Relaxed structures: amorphous SiO2/HfO2 with an oxide layer of 75% Sc and 25% Eu

Each slab has the added oxide between SiO2 below and HfO2 above. Learned potentials melted, quenched and relaxed it. DFT then relaxed only its middle, for up to 12 steps.

A slab (Eu2Hf24O108Sc6Si24), relaxed in r2SCAN:
164
Lattice="10.5 0 0 0 10.5 0 0 0 29" pbc="T T F"
O 4.412 6.795 5.325
O 7.144 5.593 5.426
O 6.762 8.245 5.465
O 9.366 8.758 5.473
O 7.743 0.365 5.659
O 1.712 7.989 5.655
Si 6.051 6.814 5.84
O 9.973 4.476 5.907
O 1.966 5.513 5.861
Si 2.872 6.86 6.046
Si 7.913 9.271 6.054
O 7.751 3.126 6.204
Si 8.308 4.665 6.23
O 5.55 1.588 6.335
Si 0.274 8.526 6.293
Si 7.18 1.645 6.534
Si 0.908 4.649 6.767
O 0.64 10.018 6.784
O 3.124 0.401 6.885
O 1.903 3.441 7.29
Si 4.538 0.977 7.453
O 5.881 6.712 7.452
O 10.245 7.582 7.493
O 8.402 5.485 7.627
O 3.268 7.054 7.623
O 7.734 9.245 7.702
Si 1.796 0.036 7.755
O 4.245 4.676 7.828
O 7.498 1.3 8.112
O 0.429 5.288 8.199
Si 4.544 6.226 8.21
Si 3.195 3.532 8.302
Si 9.655 6.299 8.278
O 5.365 10.351 8.303
O 4.045 2.17 8.411
O 1.057 1.199 8.65
Si 6.973 10.341 8.661
O 2.264 9.379 8.801
O 2.783 3.833 9.813
O 4.698 6.397 9.799
O 9.196 6.689 9.764
O 9.282 1.292 10.098
Si 0.379 1.153 10.159
O 7.243 10.14 10.219
Si 2.28 9.681 10.42
O 0.766 10.159 10.72
O 6.998 5.542 10.815
O 3.337 0.322 10.997
Si 8.275 0.55 11.118
Si 5.43 5.834 11.117
Si 8.38 6.357 11.125
O 1.027 2.203 11.172
Sc 2.904 2.461 11.153
O 2.543 8.402 11.412
O 4.751 4.489 11.768
O 7.318 1.64 11.886
O 8.046 7.632 12.005
O 9.39 5.435 12.054
O 5.269 7.011 12.236
O 9.001 10.259 12.274
O 0.48 7.415 12.912
Si 1.974 8.019 12.88
Eu 4.395 10.429 13.109
O 3.574 2.192 13.209
Si 10.175 6.031 13.32
Si 7.391 1.566 13.52
Hf 4.809 3.783 13.618
O 3.014 7.002 13.551
Si 4.643 7.043 13.736
Eu 8.439 8.811 13.701
O 2.019 9.438 13.781
O 6.717 0.064 13.908
O 6.317 2.694 13.932
O 0.706 4.929 13.896
O 8.759 1.863 14.277
O 5.075 8.494 14.341
O 5.013 5.679 14.522
O 9.178 6.578 14.517
O 1.04 2.503 15.022
O 10.096 9.921 14.959
Si 1.138 9.49 15.227
O 4.325 0.466 15.289
Si 0.731 4.089 15.282
O 4.099 3.487 15.494
Hf 2.961 1.891 15.603
Sc 9.759 1.311 15.786
Sc 6.029 9.839 15.822
O 7.1 4.684 15.852
O 1.325 8.081 15.939
O 9.784 4.19 16.028
O 1.665 0.252 16.143
O 1.821 4.634 16.333
Hf 8.593 5.748 16.273
O 7.165 8.036 16.31
O 7.518 0.659 16.577
Sc 5.376 4.563 16.616
O 2.831 2.044 17.594
O 0.045 2.068 17.779
O 5.303 2.805 17.831
O 5.004 6.206 17.814
O 10.211 6.32 17.761
Sc 1.154 7.943 17.885
O 5.548 9.609 17.9
O 10.458 9.696 17.94
Hf 6.441 7.649 18.098
Hf 6.787 1.491 18.197
Sc 1.256 4.804 18.176
O 7.692 5.982 18.196
Hf 1.518 0.628 18.31
O 7.936 3.066 18.418
O 2.603 9.318 18.441
O 2.266 6.498 18.712
Hf 9.469 2.497 19.399
Hf 4.002 2.626 19.384
O 2.764 4.178 19.369
O 7.964 8.148 19.39
O 8.184 0.771 19.484
Hf 3.981 5.909 19.529
Hf 9.183 6.342 19.471
Hf 9.309 9.642 19.527
Hf 4.214 9.779 19.471
O 2.92 0.905 19.794
O 10.251 4.441 19.779
O 5.441 0.972 19.859
O 5.052 7.849 19.892
O 0.003 7.877 19.949
O 0.201 0.797 19.999
O 5.203 4.354 20.035
O 4.113 2.632 21.604
O 9.367 2.631 21.579
O 4.112 6.131 21.602
O 9.365 6.13 21.579
O 4.112 9.631 21.603
O 9.365 9.63 21.579
O 1.395 2.624 21.789
O 6.64 2.634 21.787
O 1.394 6.126 21.786
O 6.639 6.131 21.788
O 1.395 9.627 21.789
O 6.637 9.632 21.79
Hf 0.28 0.876 22.067
Hf 5.524 0.882 22.084
Hf 0.28 4.375 22.065
Hf 5.524 4.381 22.085
Hf 0.279 7.877 22.065
Hf 5.524 7.88 22.085
Hf 2.86 2.625 23.186
Hf 8.117 2.631 23.167
Hf 2.859 6.125 23.184
Hf 8.117 6.129 23.167
Hf 2.86 9.625 23.186
Hf 8.116 9.63 23.167
O 9.408 0.88 23.535
O 9.41 4.377 23.535
O 9.409 7.881 23.534
O 1.712 0.875 23.607
O 4.155 0.879 23.559
O 6.969 0.883 23.602
O 1.712 4.376 23.602
O 4.155 4.379 23.561
O 6.97 4.382 23.603
O 1.712 7.875 23.603
O 4.155 7.877 23.56
O 6.97 7.88 23.601

A slab (Eu2Hf24O108Sc6Si24), relaxed in r2SCAN:
164
Lattice="10.5 0 0 0 10.5 0 0 0 29" pbc="T T F"
O 4.008 6.889 5.437
O 0.987 2.714 5.575
O 1.86 5.415 5.563
O 1.375 8.033 5.621
O 0.278 0.039 5.767
O 5.607 4.732 5.807
O 6.736 7.254 5.822
Si 2.464 6.873 6.034
O 9.162 8.438 5.975
Si 5.41 6.345 6.131
O 5.872 1.86 6.158
Si 0.933 4.253 6.196
O 9.908 4.815 6.302
Si 0.179 8.973 6.274
Si 1.073 1.298 6.426
O 6.916 9.828 6.42
O 2.594 0.757 6.648
Si 6.163 3.413 6.624
O 7.766 3.491 6.643
Si 7.649 8.38 6.612
Si 6.219 0.589 7.155
Si 8.824 4.387 7.442
O 1.383 4.031 7.726
O 5.21 6.527 7.73
O 2.664 7.051 7.654
O 4.829 0.07 7.851
O 0.377 8.959 7.872
O 0.527 1.597 7.956
Si 3.307 0.58 8.103
O 5.564 3.476 8.125
O 8.032 5.595 8.122
O 7.77 8.082 8.223
O 7.292 1.156 8.267
Si 3.836 6.4 8.581
O 3.392 2.081 8.725
Si 0.557 3.048 8.705
O 9.531 3.603 8.683
O 3.46 4.846 8.703
Si 4.21 3.451 8.989
O 2.446 10.055 9.065
Si 7.837 6.817 9.21
Si 1.081 9.219 9.285
Si 7.137 0.806 9.883
O 6.588 6.472 10.119
O 3.845 7.055 10.054
O 1.392 7.867 10.12
O 7.732 9.82 10.068
O 10.379 9.904 10.109
O 1.086 3.152 10.226
O 8.957 7.49 10.324
O 5.609 0.664 10.508
O 4.654 3.487 10.566
Si 9.052 9.136 10.634
O 7.956 1.806 10.866
Si 2.439 7.016 10.984
O 1.944 5.499 11.141
Si 0.821 4.321 11.34
O 9.869 4.966 11.306
Sc 5.53 7.178 11.588
Si 5.366 0.14 12.069
Si 5.133 3.876 12.061
O 5.66 9.069 12.23
O 9.074 9.371 12.225
O 6.719 3.551 12.339
O 3.032 7.635 12.316
Si 7.544 2.135 12.43
O 4.877 5.448 12.427
Sc 9.062 6.27 12.541
O 3.864 0.34 12.704
O 1.098 3.665 12.833
O 7.2 6.949 12.846
O 6.446 1.021 12.925
O 1.253 9.699 12.852
O 4.239 3.225 13.248
Si 10.305 9.191 13.282
O 8.793 2.112 13.448
O 10.344 7.58 13.468
Hf 3.018 9.083 13.735
Sc 3.203 1.751 14.231
Si 0.632 4.43 14.213
O 9.748 5.25 14.159
O 4.518 7.819 14.424
Hf 6.552 7.737 14.529
Eu 4.109 5.277 14.593
O 9.712 9.908 14.649
O 1.797 5.471 14.692
Hf 9.98 1.459 14.938
O 1.429 0.981 14.96
O 3.734 0.018 15.278
O 0.377 3.277 15.341
O 1.868 8.532 15.302
O 6.071 6.083 15.521
O 6.706 9.571 15.483
O 3.269 3.228 15.67
Eu 0.209 7.016 15.662
O 8.322 7.523 15.68
Sc 8.522 9.487 16.502
Hf 5.072 9.954 16.609
O 9.227 1.08 16.703
Sc 1.768 10.064 16.654
Hf 1.824 3.267 16.982
O 0.728 5.069 17.239
Sc 7.003 6.67 17.293
O 0.031 8.903 17.296
O 5.865 1.037 17.397
O 5.52 8.137 17.487
O 1.153 1.496 17.627
O 3.393 9.567 17.857
O 5.941 4.923 17.991
O 8.13 8.156 18.144
O 8.595 5.445 18.365
O 2.907 3.872 18.485
Hf 9.923 1.412 18.803
O 8.34 0.056 18.931
O 3.241 6.703 18.926
O 8.143 2.679 18.981
Hf 10.432 5.079 18.981
Hf 6.641 1.162 19.147
Hf 4.4 8.304 19.147
Hf 4.234 5.057 19.198
Hf 9.683 8.642 19.185
Hf 7.242 4.391 19.364
O 0.211 3.195 19.596
O 0.206 6.896 19.675
O 5.586 10.058 19.733
O 0.281 10.276 19.686
O 5.688 3.126 19.765
O 5.704 6.63 19.783
O 4.227 1.412 21.332
O 9.477 1.415 21.321
O 4.227 4.911 21.332
O 9.481 4.917 21.318
O 4.223 8.419 21.333
O 9.477 8.426 21.318
O 1.509 1.417 21.523
O 6.755 1.413 21.526
O 1.509 4.914 21.52
O 6.755 4.917 21.518
O 1.506 8.418 21.525
O 6.753 8.416 21.519
Hf 0.394 3.164 21.803
Hf 5.641 3.164 21.812
Hf 0.396 6.666 21.801
Hf 5.64 6.665 21.813
Hf 0.392 10.168 21.806
Hf 5.638 10.165 21.815
Hf 2.978 1.413 22.918
Hf 8.232 1.414 22.909
Hf 2.978 4.911 22.916
Hf 8.231 4.917 22.903
Hf 2.977 8.415 22.919
Hf 8.23 8.417 22.904
O 1.83 3.165 23.339
O 4.275 3.161 23.288
O 7.086 3.169 23.334
O 9.525 3.167 23.274
O 1.833 6.663 23.334
O 4.276 6.664 23.288
O 7.087 6.667 23.332
O 9.528 6.669 23.271
O 1.831 10.166 23.339
O 4.274 10.164 23.294
O 7.085 10.163 23.337
O 9.526 10.168 23.281

A slab (Eu2Hf24O108Sc6Si24), relaxed in r2SCAN:
164
Lattice="10.5 0 0 0 10.5 0 0 0 29" pbc="T T F"
O 7.545 0.778 5.373
O 10.329 0.141 5.489
O 1.851 8.677 5.601
O 4.796 1.503 5.717
O 2.401 5.958 5.819
O 2.276 0.732 5.867
O 6.737 3.185 5.885
Si 8.825 0.057 6.102
Si 6.364 1.635 6.13
O 4.416 7.71 6.103
O 8.548 8.969 6.097
Si 1.202 10.078 6.195
O 6.147 5.694 6.297
Si 2.773 7.508 6.255
O 2.776 3.269 6.377
Si 3.366 1.736 6.484
O 0.393 4.509 6.833
Si 2.027 4.667 6.787
Si 6.69 4.343 6.998
O 9.346 6.672 7.038
Si 5.548 6.995 7.059
Si 8.456 7.984 7.363
O 8.212 4.478 7.541
O 8.913 0.657 7.634
Si 9.656 5.201 7.649
O 6.854 7.806 7.571
O 6.475 1.238 7.713
O 0.888 9.844 7.785
O 2.497 7.604 7.854
O 3.584 1.217 8
O 5.593 3.934 8.14
O 2.55 5.073 8.275
O 4.798 6.534 8.419
Si 7.773 1.135 8.696
O 9.142 8.653 8.667
Si 3.217 6.475 8.765
Si 0.05 9.358 9.087
O 10.115 5.268 9.196
O 8.33 2.475 9.398
Si 3.776 1.35 9.594
Si 5.366 3.736 9.779
O 7.403 0.118 9.875
O 5.137 2.154 9.943
O 0.799 8.123 9.883
O 2.531 2.306 10.143
O 10.469 0.04 10.22
O 3.087 7.014 10.276
O 4.007 4.417 10.442
O 4.037 10.456 10.372
O 6.7 3.997 10.693
Si 10.191 5.217 10.782
Si 8.035 3.055 10.883
O 1.26 4.725 10.931
Si 2.568 3.745 10.964
Si 1.947 7.863 11.046
O 9.545 6.646 11.31
O 9.241 4.015 11.397
Si 7.387 0.072 11.498
O 2.128 9.456 11.484
O 7.945 9.025 11.713
Si 0.707 10.23 11.654
O 7.965 1.696 11.881
Si 4.37 10.24 11.993
O 5.94 0.171 12.14
Si 9.098 7.992 12.198
O 1.667 7.08 12.411
O 10.333 9.075 12.406
O 0.969 1.079 12.483
O 2.549 3.307 12.539
O 3.584 0.911 12.803
O 4.307 8.822 12.777
Si 2.309 1.82 13.135
O 9.031 7.347 13.674
Sc 0.635 7.395 14.056
O 8.408 0.12 14.16
Sc 8.024 2.046 14.268
O 7.115 3.909 14.257
O 1.959 1.904 14.71
Hf 4.374 8.401 14.746
O 0.554 5.626 14.824
O 4.228 3.795 14.944
Eu 8.752 5.299 15.07
O 0.596 9.1 15.127
O 9.468 3.089 15.296
O 3.383 9.901 15.395
O 6.133 8.342 15.474
Eu 2.357 4.617 15.633
Sc 9.063 9.543 15.588
Hf 1.597 0.179 15.709
O 6.702 1.877 15.837
O 3.303 7.014 15.791
Hf 5.871 3.834 15.859
O 9.042 7.384 16.278
O 10.194 0.726 16.433
O 6.858 5.534 16.384
Sc 7.008 7.419 17.044
Hf 10.091 2.58 17.105
O 1.573 3.231 17.264
O 7.914 9.904 17.323
O 9.364 4.804 17.421
O 4.371 5.046 17.408
O 1.998 0.423 17.631
Hf 6.792 1.064 17.646
O 4.959 0.168 17.719
O 1.57 5.91 17.762
Hf 3.46 6.815 17.85
Hf 10.025 6.769 17.929
O 5.422 2.736 17.976
Sc 3.535 1.636 18.15
O 8.232 2.448 18.181
O 5.332 7.726 18.27
O 0.233 8.566 18.376
O 8.327 7.474 18.778
O 3.021 8.444 18.967
Hf 1.536 4.286 19.149
O 10.447 3.075 19.216
Hf 8.672 4.161 19.25
Hf 4.913 4.287 19.204
Sc 8.715 9.419 19.218
Hf 1.492 9.81 19.239
Hf 4.889 9.422 19.251
O 3.209 3.114 19.428
O 6.767 0.007 19.639
O 6.804 4.954 19.611
O 10.263 5.577 19.727
O 3.367 5.654 19.699
O 10.274 0.195 19.772
O 3.364 0.331 19.773
O 1.552 4.28 21.363
O 5.054 4.279 21.36
O 8.556 4.281 21.358
O 1.546 9.531 21.356
O 5.055 9.53 21.356
O 8.565 9.531 21.356
O 8.556 1.558 21.547
O 8.553 6.807 21.547
O 1.553 1.558 21.55
O 5.054 1.555 21.551
O 1.551 6.806 21.552
O 5.052 6.804 21.552
Hf 3.301 0.444 21.839
Hf 6.806 0.442 21.837
Hf 10.304 0.439 21.841
Hf 3.3 5.69 21.846
Hf 6.803 5.691 21.842
Hf 10.301 5.689 21.843
Hf 1.553 3.024 22.945
Hf 5.054 3.026 22.942
Hf 8.556 3.025 22.941
Hf 1.55 8.278 22.94
Hf 5.053 8.277 22.939
Hf 8.555 8.277 22.938
O 3.303 4.32 23.318
O 6.805 4.319 23.313
O 10.299 4.317 23.317
O 3.299 9.57 23.307
O 6.806 9.57 23.307
O 10.304 9.569 23.318
O 3.303 1.878 23.366
O 6.805 1.877 23.365
O 10.303 1.874 23.368
O 3.301 7.131 23.367
O 6.803 7.129 23.366
O 10.3 7.125 23.368

A slab (Eu2Hf24O108Sc6Si24), relaxed in r2SCAN:
164
Lattice="10.5 0 0 0 10.5 0 0 0 29" pbc="T T F"
O 3.939 5.173 5.399
O 6.318 6.711 5.376
O 1.421 1.264 5.63
O 8.316 8.392 5.555
O 9.181 1.003 5.696
O 1.202 4.577 5.694
O 3.978 0.631 5.831
O 0.269 9.429 5.831
O 8.992 4.563 5.893
O 10.44 6.802 5.902
O 5.67 9.144 5.863
O 6.534 1.057 6.055
Si 5.37 5.598 6.068
Si 6.825 8.054 6.137
Si 0.126 0.5 6.214
O 6.305 4.277 6.224
Si 2.709 4.539 6.287
Si 9.786 8.22 6.261
Si 10.389 5.257 6.375
Si 5.329 0.082 6.505
Si 2.78 1.459 6.499
O 3.137 3.019 6.584
Si 7.97 1.132 6.778
Si 7.769 4.099 6.883
O 8.038 2.604 7.413
O 4.993 6.322 7.468
O 2.613 5.385 7.671
O 0.086 0.824 7.826
O 7.034 8.044 7.766
O 9.595 8.329 7.876
O 8.042 10.459 7.89
O 2.591 0.856 8
O 10.423 5.112 8.01
O 5.168 0.045 8.128
O 7.86 4.992 8.232
Si 3.793 6.082 8.512
Si 8.206 8.943 8.455
Si 1.27 0.757 8.927
Si 9.235 4.966 9.102
O 3.437 7.526 9.156
O 9.305 3.402 9.622
Si 5.047 0.373 9.694
O 1.181 2.192 9.724
O 4.192 5.061 9.724
O 6.447 1.172 10.019
O 8.129 8.852 10.048
O 1.113 10.081 10.035
O 4.954 9.413 10.363
O 3.896 1.211 10.533
Si 10.352 2.619 10.546
O 9.547 5.79 10.476
Si 4.071 8.084 10.572
O 5.247 7.034 11.012
Si 4.917 5.451 11.133
O 9.886 1.178 11.16
O 6.317 4.638 11.239
Si 0.385 10.409 11.472
Si 6.885 1.417 11.553
Si 8.227 9.066 11.638
O 2.887 8.117 11.653
O 0.154 3.646 11.774
O 7.88 2.632 11.931
Si 9.965 5.141 11.947
O 9.836 9.265 11.989
O 7.359 10.431 12.039
Si 4.05 1.377 12.19
O 5.587 1.919 12.376
Si 7.205 4.032 12.444
O 3.95 5.268 12.424
O 1.402 0.25 12.669
O 7.701 8.043 12.733
O 8.527 4.987 12.755
O 0.527 5.932 12.827
O 3.055 2.435 12.907
O 4.181 10.441 12.924
Sc 2.436 6.697 12.989
Sc 6.173 9.371 13.736
O 6.405 4.105 13.825
Hf 1.396 1.846 14.018
O 4.424 8.097 13.996
O 1.393 8.181 14.102
Hf 2.914 9.435 14.234
Sc 4.314 4.494 14.423
Eu 9.662 8.709 14.529
O 7.954 10.1 14.598
O 10.179 1.044 14.655
O 2.531 5.593 14.762
Sc 7.482 5.885 14.812
O 0.469 3.495 14.877
O 9.423 6.561 14.984
O 2.507 0.781 15.185
Hf 0.584 5.444 15.245
O 5.469 5.8 15.327
O 6.881 7.966 15.381
O 5.545 10.46 15.38
O 8.219 4.091 15.825
Hf 9.408 2.357 15.918
Sc 4.913 7.642 15.918
O 4.327 3.29 16.083
O 3.237 8.914 16.153
Hf 7.272 9.954 16.414
Sc 6.502 3.306 16.585
O 7.726 1.49 16.667
O 9.232 9.018 16.916
Eu 3.962 0.367 16.959
O 0.437 5.406 17.17
O 10.482 1.981 17.448
O 5.61 9.001 17.443
O 5.645 4.88 17.678
O 5.476 1.921 17.847
Hf 3.983 3.582 18.137
O 2.709 1.917 18.395
O 2.724 4.97 18.656
O 7.71 10.148 18.847
O 7.563 3.439 18.861
Hf 9.357 8.751 18.854
O 7.757 7.37 19
Hf 0.876 1.731 19.135
Hf 0.881 5.343 19.078
Hf 6.774 1.574 19.255
Hf 6.649 5.265 19.28
Hf 6.154 8.668 19.295
O 10.457 7.118 19.57
O 10.428 10.455 19.59
O 5.314 0.044 19.738
O 0.162 3.551 19.68
O 5.294 6.902 19.708
O 5.168 3.631 19.791
O 1.224 1.762 21.334
O 6.474 1.763 21.336
O 1.224 5.272 21.331
O 6.474 5.268 21.335
O 1.226 8.769 21.333
O 6.475 8.769 21.335
O 3.947 1.772 21.529
O 9.196 1.773 21.529
O 3.947 5.272 21.53
O 9.195 5.272 21.528
O 3.947 8.771 21.528
O 9.198 8.77 21.529
Hf 5.062 0.022 21.818
Hf 10.312 0.022 21.816
Hf 5.061 3.522 21.822
Hf 10.31 3.523 21.818
Hf 5.062 7.023 21.819
Hf 10.312 7.022 21.816
Hf 2.476 1.769 22.918
Hf 7.727 1.769 22.92
Hf 2.475 5.271 22.918
Hf 7.727 5.271 22.92
Hf 2.476 8.77 22.918
Hf 7.728 8.77 22.919
O 1.183 0.021 23.29
O 3.624 0.021 23.342
O 6.434 0.022 23.291
O 8.875 0.02 23.342
O 1.184 3.523 23.287
O 3.624 3.521 23.346
O 6.434 3.521 23.293
O 8.875 3.523 23.345
O 1.183 7.023 23.29
O 3.624 7.021 23.343
O 6.434 7.025 23.291
O 8.876 7.019 23.344

A slab (Eu2Hf24O108Sc6Si24), relaxed in r2SCAN:
164
Lattice="10.5 0 0 0 10.5 0 0 0 29" pbc="T T F"
O 1.486 5.811 5.194
O 2.027 2.975 5.45
O 1.448 0.438 5.487
O 0.643 8.482 5.55
O 9.312 0.175 5.868
O 3.98 1.221 5.865
O 10.128 4.132 5.947
Si 1.259 4.335 5.907
O 6.756 0.891 6.03
Si 1.515 7.2 6.103
O 5.111 9.277 6.111
Si 0.287 9.986 6.109
Si 2.407 1.551 6.183
O 3.102 7.544 6.316
Si 5.26 0.381 6.436
Si 8.188 0.898 6.843
Si 4.492 8.036 6.994
O 7.865 5.227 7.123
O 8.543 2.497 7.169
Si 9.067 4.085 7.202
O 5.612 6.841 7.19
O 1.867 4.511 7.41
O 0.76 6.857 7.509
O 0.387 9.993 7.733
O 2.063 1.444 7.814
O 5.217 0.581 8.036
Si 6.961 6.324 7.989
O 8.077 10.421 8.188
Si 0.943 5.465 8.33
O 7.754 7.709 8.421
O 10.018 4.666 8.453
O 4.125 8.691 8.451
Si 0.948 0.635 8.734
Si 7.727 9.154 9.138
Si 4.861 9.972 9.144
O 6.363 5.688 9.325
O 10.414 1.636 9.497
O 1.684 5.699 9.727
O 6.265 9.427 9.745
O 1.534 10.21 9.954
O 4.057 0.044 10.382
O 8.786 9.087 10.351
O 4.163 5.616 10.819
O 2.688 7.866 10.807
Si 5.81 5.75 10.853
Si 2.659 6.221 10.917
Si 10.033 2.006 11.073
O 8.741 2.983 11.205
Si 1.865 9.208 11.16
O 6.61 4.472 11.467
O 6.186 7.022 11.745
Si 9.444 9.485 11.749
O 9.674 0.575 11.83
O 0.756 2.707 11.831
O 9.136 5.591 11.821
O 0.419 8.676 11.787
Si 8.154 4.311 11.96
Si 4.212 10.481 11.991
O 1.891 5.845 12.3
O 4.621 1.487 12.382
O 2.665 9.966 12.401
O 5.259 9.497 12.615
Sc 0.049 6.551 12.778
O 8.688 8.826 13.034
Sc 6.067 7.964 13.428
Sc 1.19 3.518 13.514
O 7.979 4.08 13.587
Si 4.516 2.231 13.786
O 5.434 3.519 13.849
O 2.993 2.765 13.926
O 0.166 5.133 14.185
Si 6.656 4.362 14.48
O 6.153 5.935 14.588
O 0.29 7.994 14.62
O 0.676 2.07 14.947
O 4.329 8.302 14.942
O 6.957 9.188 14.994
O 4.613 1.193 15.059
Sc 2.268 8.626 15.128
Hf 8.961 9.051 15.078
O 9.391 0.338 15.773
Sc 2.643 1.847 15.755
O 6.861 3.754 15.962
Sc 5.409 9.876 15.995
Eu 0.058 6.066 16.089
Si 10.162 1.727 16.171
Eu 4.691 6.473 16.238
O 2.378 10.316 16.155
O 2.303 7.024 16.322
O 8.74 7.495 16.335
O 2.356 3.727 16.355
O 9.382 3.053 16.683
O 5.793 8.14 17.408
O 0.583 1.391 17.541
O 5.992 0.472 17.692
Hf 7.698 3.681 17.719
O 6.37 5.508 17.8
O 8.912 5.406 17.869
O 0.831 8.766 17.946
O 3.284 1.79 17.98
O 1.099 5.458 18.073
O 3.692 5.473 18.119
Hf 7.569 7.161 18.066
O 3.428 8.845 18.105
Hf 2.132 10.468 18.246
O 8.146 1.619 18.335
Hf 2.398 3.797 18.266
O 8.127 9.229 18.252
Hf 2.197 7.193 18.461
Si 7.401 0.174 18.742
O 6.057 3.331 19.058
Hf 4.861 1.676 19.381
Hf 9.983 1.838 19.419
O 0.789 3.43 19.464
Hf 5.159 5.238 19.481
Hf 10.141 5.307 19.503
Hf 4.958 8.735 19.461
Hf 10.02 8.887 19.493
O 0.728 0.132 19.707
O 6.133 7.101 19.728
O 8.784 7.118 19.793
O 6.213 0.009 19.941
O 3.571 0.075 19.89
O 3.703 3.56 19.913
O 8.811 3.652 19.859
O 0.747 7.148 19.857
O 8.759 0.116 20
O 3.59 7.153 19.977
O 4.723 1.834 21.57
O 9.969 1.843 21.558
O 4.726 5.336 21.568
O 9.971 5.34 21.562
O 4.727 8.828 21.573
O 9.974 8.837 21.563
O 2.196 1.829 21.754
O 7.442 1.844 21.762
O 2.196 5.328 21.756
O 7.444 5.346 21.767
O 2.2 8.827 21.761
O 7.444 8.84 21.765
Hf 8.557 0.092 22.045
Hf 3.312 3.58 22.048
Hf 8.558 3.593 22.047
Hf 3.312 0.08 22.053
Hf 3.314 7.077 22.051
Hf 8.56 7.092 22.051
Hf 0.722 1.831 23.142
Hf 0.723 5.329 23.146
Hf 0.725 8.829 23.147
Hf 5.974 1.838 23.156
Hf 5.973 5.339 23.158
Hf 5.975 8.836 23.16
O 4.676 0.086 23.532
O 9.927 0.092 23.517
O 4.679 3.588 23.525
O 9.93 3.588 23.518
O 4.676 7.08 23.533
O 9.928 7.087 23.524
O 1.867 0.079 23.57
O 7.119 0.09 23.575
O 1.871 3.577 23.569
O 7.122 3.59 23.578
O 1.869 7.076 23.57
O 7.122 7.092 23.584

A slab (Eu2Hf24O108Sc6Si24), relaxed in r2SCAN:
164
Lattice="10.5 0 0 0 10.5 0 0 0 29" pbc="T T F"
O 3.78 10.468 5.273
O 1.109 0.936 5.352
O 6.567 9.819 5.532
O 9.047 0.356 5.562
O 8.426 7.992 5.69
Si 2.573 0.771 6.032
Si 8.095 9.594 6.064
Si 10.237 1.318 6.187
O 10.096 2.97 6.197
O 6.473 6.124 6.189
Si 5.128 10.182 6.197
O 3.135 2.263 6.371
O 8.878 5.301 6.436
Si 7.968 6.648 6.546
O 5.051 3.951 6.716
O 5.435 1.147 6.879
O 4.681 8.892 7.082
Si 4.541 2.48 7.167
Si 9.962 4.317 7.159
Si 5.628 5.337 7.339
O 0.673 5.413 7.439
O 2.347 10.496 7.468
O 10.433 0.871 7.741
O 8.275 9.634 7.677
O 4.578 6.407 7.947
O 2.32 7.533 7.857
O 7.896 7.128 8.115
Si 3.906 7.888 8.096
Si 0.96 6.769 8.332
O 10.276 7.886 8.32
O 6.603 4.826 8.538
Si 1.273 0.52 8.572
O 9.624 3.639 8.606
Si 8.754 8.41 8.629
O 4.354 2.448 8.774
O 2.037 1.657 9.433
O 4.071 8.33 9.589
O 0.875 9.949 9.758
O 1.393 6.672 9.893
Si 3.599 1.574 9.97
Si 6.613 4.935 10.146
O 8.428 8.97 10.108
Si 9.336 4.014 10.169
O 4.049 0.088 10.432
O 9.718 5.535 10.496
O 7.771 3.898 10.567
O 6.673 6.48 10.707
O 5.322 4.335 10.828
O 2.781 4.772 10.873
O 10.042 2.849 11.052
Si 3.929 8.954 11.062
Si 2.273 6.266 11.156
O 3.679 2.41 11.361
Si 1.018 9.904 11.37
Si 3.988 3.975 11.573
O 3.467 7.231 11.712
Si 8.642 9.2 11.675
O 5.431 8.732 11.82
O 10.259 8.921 11.93
O 2.436 9.325 11.882
Si 6.321 7.356 12.03
O 0.767 0.807 12.094
Sc 9.774 6.455 12.222
O 8.156 0.083 12.335
Si 0.162 2.265 12.403
O 1.26 6.303 12.426
O 7.893 7.948 12.428
O 1.143 3.297 13.105
O 4.089 4.249 13.168
O 8.826 5.16 13.161
O 5.875 6.481 13.284
O 9.488 1.954 13.569
Si 8.243 0.863 13.777
Sc 2.208 7.422 13.918
O 7.098 1.963 14.112
Hf 2.721 3.19 14.319
Sc 8.371 3.792 14.319
O 2.947 1.318 14.458
O 0.485 6.885 14.809
Hf 5.125 5.602 14.903
O 3.146 6.048 15.01
O 8.316 10.312 15.013
O 6.645 4.28 15.225
O 2.792 8.745 15.327
Sc 6.597 9.095 15.516
O 5.537 0.267 15.596
O 4.306 3.599 15.62
O 5.467 7.482 15.742
Sc 3.523 10.473 15.672
Hf 5.933 2.41 15.822
O 1.732 3.678 15.942
O 9.447 4.281 15.925
Hf 0.667 5.367 15.989
O 7.483 2.433 17.172
Eu 3.501 7.418 17.194
O 7.24 8.931 17.427
O 4.788 5.476 17.473
O 2.076 5.697 17.461
Eu 8.726 0.473 17.611
O 4.961 2.249 17.614
Sc 3.364 3.859 17.591
O 10.055 2.317 17.744
O 7.545 5.799 17.735
O 10.082 5.879 17.731
O 9.95 9.008 17.664
O 3.793 9.81 17.693
O 2.555 1.786 17.887
Hf 8.767 4.017 17.884
Hf 8.637 7.441 18.142
Si 3.3 0.531 18.643
O 1.908 7.635 19.049
O 7.049 0.461 19.147
Hf 5.958 5.639 19.098
Hf 0.85 2.216 19.206
Hf 6.1 2.295 19.209
O 1.938 3.933 19.229
Hf 0.985 5.749 19.219
Hf 6.077 9.127 19.227
O 7.245 3.924 19.304
Hf 0.644 9.136 19.279
O 4.77 7.528 19.398
O 1.962 0.189 19.511
O 9.947 0.458 19.639
O 9.944 4.055 19.628
O 7.289 7.602 19.597
O 4.548 0.622 19.7
O 4.727 3.984 19.666
O 9.923 7.448 19.738
O 0.578 2.238 21.31
O 5.831 2.238 21.315
O 0.581 5.734 21.308
O 5.83 5.74 21.316
O 0.58 9.235 21.31
O 5.833 9.235 21.314
O 3.305 2.241 21.512
O 8.551 2.239 21.503
O 3.304 5.742 21.51
O 8.553 5.742 21.503
O 3.303 9.242 21.512
O 8.555 9.239 21.504
Hf 4.419 0.491 21.803
Hf 9.668 0.491 21.791
Hf 4.419 3.992 21.8
Hf 9.668 3.99 21.79
Hf 4.417 7.493 21.802
Hf 9.669 7.49 21.791
Hf 1.832 2.24 22.896
Hf 7.085 2.238 22.898
Hf 1.831 5.738 22.896
Hf 7.087 5.74 22.897
Hf 1.83 9.239 22.897
Hf 7.087 9.236 22.898
O 0.539 0.489 23.265
O 2.979 0.491 23.327
O 5.793 0.489 23.272
O 8.234 0.489 23.319
O 0.538 3.99 23.264
O 2.98 3.99 23.324
O 5.792 3.992 23.273
O 8.232 3.99 23.316
O 0.538 7.49 23.265
O 2.977 7.49 23.325
O 5.791 7.494 23.272
O 8.235 7.488 23.32
